Relaxed crystal structures

AgAsO4 (C2/c), relaxed in r2SCAN+rVV10:
{"group": "C2/c", "cell": {"a": 8.05, "b": 5.603, "c": 7.651, "beta": 95.96}, "sites": [["Ag", "4c", 0.25, 0.25, 0], ["As", "4e", 0, 0.0753, 0.25], ["O", "8f", 0.0172, 0.2448, 0.0678], ["O", "8f", 0.1817, 0.0814, 0.7757]]}

AgPO4 (C2/c), relaxed in r2SCAN+rVV10:
{"group": "C2/c", "cell": {"a": 7.75, "b": 5.454, "c": 7.547, "beta": 97.2}, "sites": [["Ag", "4c", 0.25, 0.25, 0], ["P", "4e", 0, 0.0878, 0.25], ["O", "8f", 0.0149, 0.2448, 0.0821], ["O", "8f", 0.1695, 0.0629, 0.7781]]}

AuAsO4 (C2/c), relaxed in r2SCAN+rVV10:
{"group": "C2/c", "cell": {"a": 8.085, "b": 5.452, "c": 7.931, "beta": 94.89}, "sites": [["Au", "4c", 0.25, 0.25, 0], ["As", "4e", 0, 0.0652, 0.25], ["O", "8f", 0.0207, 0.2417, 0.0753], ["O", "8f", 0.1774, 0.1031, 0.7769]]}
